Relaxed crystal structures

Ti3Tl (I4/mmm), relaxed in r2SCAN:
{"group": "I4/mmm", "cell": {"a": 4.066, "c": 8.901}, "sites": [["Ti", "2a", 0, 0, 0], ["Ti", "4d", 0, 0.5, 0.25], ["Tl", "2b", 0, 0, 0.5]]}

Ti3V (Cmcm), relaxed in r2SCAN:
{"group": "Cmcm", "cell": {"a": 6.498, "b": 9.103, "c": 4.557}, "sites": [["Ti", "4c", 0, 0.1257, 0.25], ["Ti", "8g", 0.2412, 0.3773, 0.25], ["V", "4c", 0, 0.6292, 0.25]]}
